Relaxed crystal structures

AgGa2AsTe2 (I-4m2), relaxed in r2SCAN+rVV10:
{"group": "I-4m2", "cell": {"a": 4.167, "c": 18.961}, "sites": [["Ag", "2a", 0, 0, 0], ["Ga", "4e", 0, 0, 0.3215], ["As", "2c", 0, 0.5, 0.25], ["Te", "4f", 0, 0.5, 0.5943]]}
